Relaxed surfaces of Cl2Zr (R-3m)

Miller indices refer to the conventional cell with roughly a = 3.4 Å, c = 37.8 Å. A slab's termination, or an adsorbate's site, needn't be the most stable one. Unless it was free, the lattice is the bulk crystal's, which may come from another functional.

A (0001) slab (4 Cl and 2 Zr atoms), relaxed in r2SCAN+rVV10:
6
Lattice="3.345 0 0 -1.6725 2.8969 0 0 0 24.7157" pbc="T T F"
Cl 0 0 7.367
Zr 1.673 0.966 9.099
Cl 0 0 10.83
Cl 1.673 0.966 13.886
Zr 0 0 15.617
Cl 1.673 0.966 17.348

A (0001) slab (8 Cl and 4 Zr atoms), relaxed in r2SCAN+rVV10 with the first 6 atoms held:
12
Lattice="3.345 0 0 -1.6725 2.8969 0 0 0 37.334" pbc="T T F"
Cl 1.673 0.966 13.818
Zr 0 0 15.517
Cl 1.673 0.966 17.216
Cl 0 1.931 20.118
Zr 0 0 21.817
Cl 0 1.931 23.516
Cl 0 0 7.282
Zr 1.673 0.966 9.013
Cl 0 0 10.743
Cl 0 0 26.591
Zr 0 1.931 28.321
Cl 0 0 30.052
